Relaxed point defects in Bi2Sb2S3 (R-3m)

Each is one defect in a periodic cell, named by the atoms that it adds and removes. Nearby atoms may have rearranged, and its site needn't be the most stable one. Unless it was free, the lattice is the bulk crystal's, which may come from another functional.

One Bi vacancy (Bi17S27Sb18), relaxed in r2SCAN+D4:
62
Lattice="6.1531 10.6575 0 -12.3062 0 0 -18.4593 -13.0258 13.455" pbc="T T T"
S -10.169 3.603 0.047
S -2.137 3.603 0.047
S -6.153 10.57 0.044
S -6.153 3.621 0.065
S -8.144 7.062 0.053
S -4.162 7.062 0.053
Bi -10.274 1.19 1.727
Bi -2.032 1.19 1.727
Bi 0 4.721 1.731
Bi -6.153 1.208 1.819
Bi -8.195 4.744 1.794
Bi -4.112 4.744 1.794
Bi -6.153 8.28 1.788
Bi -2.069 8.277 1.814
Bi 2.069 8.277 1.814
S -14.406 -1.157 3.206
S -10.206 -1.157 3.206
S -6.153 -1.194 3.199
S -8.203 2.307 3.213
S -4.103 2.307 3.213
S -12.306 2.366 3.177
S -10.313 5.958 3.214
S -1.993 5.958 3.214
S -6.153 5.93 3.283
Sb -14.349 -3.55 5.948
Sb -10.263 -3.55 5.948
Sb -12.306 -0.001 5.944
Sb -6.153 3.546 5.933
Sb -18.459 -3.552 6.01
Sb -16.406 0.005 5.983
Sb -8.206 0.005 5.983
Sb -14.36 3.542 5.95
Sb -10.253 3.542 5.95
Sb -18.459 -5.944 7.539
Sb -14.352 -5.923 7.526
Sb -10.26 -5.923 7.526
Sb -12.306 -2.362 7.544
Sb -16.387 -2.368 7.55
Sb -8.226 -2.368 7.55
Sb -14.342 1.182 7.555
Sb -10.27 1.182 7.555
Sb -6.153 1.196 7.556
S -22.544 -8.303 10.213
S -14.375 -8.303 10.213
S -18.459 -8.165 10.166
S -20.5 -4.731 10.217
S -16.419 -4.731 10.217
S -12.306 -4.719 10.214
S -14.479 -1.257 10.162
S -10.133 -1.257 10.162
S -18.459 -1.202 10.216
Bi -26.764 -10.707 11.58
Bi -22.461 -10.707 11.58
Bi -20.421 -7.179 11.58
Bi -16.497 -7.179 11.58
Bi -18.459 -3.557 11.581
Bi -22.571 -3.447 11.579
Bi -14.348 -3.447 11.579
Bi -24.612 -7.105 11.669
S -18.459 -5.94 13.429
S -20.522 -2.36 13.428
S -16.397 -2.36 13.428

One Sb vacancy (Bi18S27Sb17, net moment 1 μB), relaxed in r2SCAN+D4:
62
Lattice="6.1531 10.6575 0 -12.3062 0 0 -18.4593 -13.0258 13.455" pbc="T T T"
S 0 7.104 0.019
Bi -10.262 1.178 1.808
Bi -6.153 1.184 1.803
Bi -2.044 1.178 1.808
Bi -8.201 4.736 1.806
Bi -4.105 4.736 1.806
Bi 0 4.733 1.821
Bi -6.153 8.293 1.804
Bi -2.056 8.288 1.812
Bi 2.056 8.288 1.812
S -14.338 -1.175 3.198
S -10.275 -1.175 3.198
S -6.153 -1.181 3.199
S -12.306 2.341 3.202
S -8.2 2.366 3.196
S -4.107 2.366 3.196
S -10.248 5.919 3.207
S -6.153 5.918 3.198
S -2.059 5.919 3.207
Sb -18.459 -3.562 5.924
Sb -6.153 3.553 5.928
Sb -14.307 -3.484 5.967
Sb -10.305 -3.484 5.967
Sb -16.341 0.005 5.962
Sb -8.272 0.005 5.962
Sb -14.329 3.475 5.963
Sb -10.283 3.475 5.963
Sb -18.459 -5.929 7.533
Sb -14.346 -5.925 7.525
Sb -10.266 -5.925 7.525
Sb -16.413 -2.372 7.533
Sb -8.199 -2.372 7.533
Sb -12.306 -2.131 7.481
Sb -14.187 1.069 7.482
Sb -10.426 1.069 7.482
Sb -6.153 1.197 7.527
S -22.543 -8.301 10.22
S -14.376 -8.301 10.22
S -20.512 -4.739 10.244
S -16.407 -4.739 10.244
S -12.306 -4.721 10.215
S -18.459 -8.287 10.251
S -18.459 -1.182 10.253
S -14.365 -1.185 10.253
S -10.247 -1.185 10.253
Bi -26.665 -10.658 11.644
Bi -22.56 -10.658 11.644
Bi -18.459 -10.654 11.646
Bi -24.612 -7.103 11.609
Bi -20.513 -7.108 11.64
Bi -16.405 -7.108 11.64
Bi -22.559 -3.557 11.635
Bi -18.459 -3.552 11.644
Bi -14.36 -3.557 11.635
S -24.612 -9.455 13.441
S -20.502 -9.465 13.449
S -16.417 -9.465 13.449
S -22.567 -5.93 13.437
S -14.352 -5.93 13.437
S -20.506 -2.382 13.446
S -16.413 -2.382 13.446
S -12.306 -2.37 13.452

One Sb vacancy (Bi18S27Sb17, net moment 1 μB), relaxed in r2SCAN+rVV10:
62
Lattice="6.1589 10.6675 0 -12.3178 0 0 -20.5296 -9.4822 13.2933" pbc="T T T"
S -0.002 7.113 0.021
Bi -10.273 1.182 1.801
Bi -6.157 1.188 1.799
Bi -2.049 1.183 1.796
Bi -8.211 4.741 1.796
Bi -4.107 4.738 1.799
Bi -0.003 4.736 1.807
Bi -6.161 8.306 1.801
Bi -2.056 8.299 1.817
Bi 2.056 8.302 1.807
S -14.35 -1.172 3.192
S -10.291 -1.17 3.198
S -6.156 -1.177 3.203
S -12.319 2.346 3.192
S -8.211 2.376 3.19
S -4.108 2.371 3.192
S -10.261 5.924 3.193
S -6.163 5.923 3.19
S -2.059 5.92 3.203
Sb -18.485 -3.551 5.844
Sb -14.332 -3.501 5.884
Sb -10.319 -3.494 5.886
Sb -16.336 0.01 5.891
Sb -8.293 0.016 5.886
Sb -14.336 3.475 5.891
Sb -10.293 3.495 5.884
Sb -6.159 3.556 5.854
Sb -12.334 -2.146 7.393
Sb -14.147 1.056 7.398
Sb -10.467 1.087 7.393
Sb -18.475 1.196 7.448
Sb -16.432 4.734 7.448
Sb -8.202 4.735 7.45
Sb -20.537 -2.366 7.451
Sb -16.429 -2.373 7.452
Sb -12.319 4.747 7.452
S -24.636 -4.715 10.062
S -20.532 -4.741 10.089
S -16.422 -4.742 10.098
S -22.581 -1.186 10.096
S -18.478 -1.183 10.089
S -14.375 -1.191 10.098
S -20.552 2.358 10.062
S -16.408 2.361 10.057
S -12.315 2.377 10.098
Bi -28.743 -7.113 11.489
Bi -24.635 -7.112 11.451
Bi -20.532 -7.107 11.48
Bi -26.688 -3.554 11.489
Bi -22.586 -3.557 11.485
Bi -18.476 -3.556 11.491
Bi -24.632 -0.002 11.493
Bi -20.531 0.004 11.485
Bi -16.429 0 11.48
S -26.67 -5.937 13.277
S -22.595 -5.927 13.274
S -18.487 -5.915 13.285
S -24.623 -2.368 13.288
S -16.439 -2.367 13.285
S -22.579 1.173 13.288
S -18.482 1.196 13.274
S -14.372 1.186 13.29
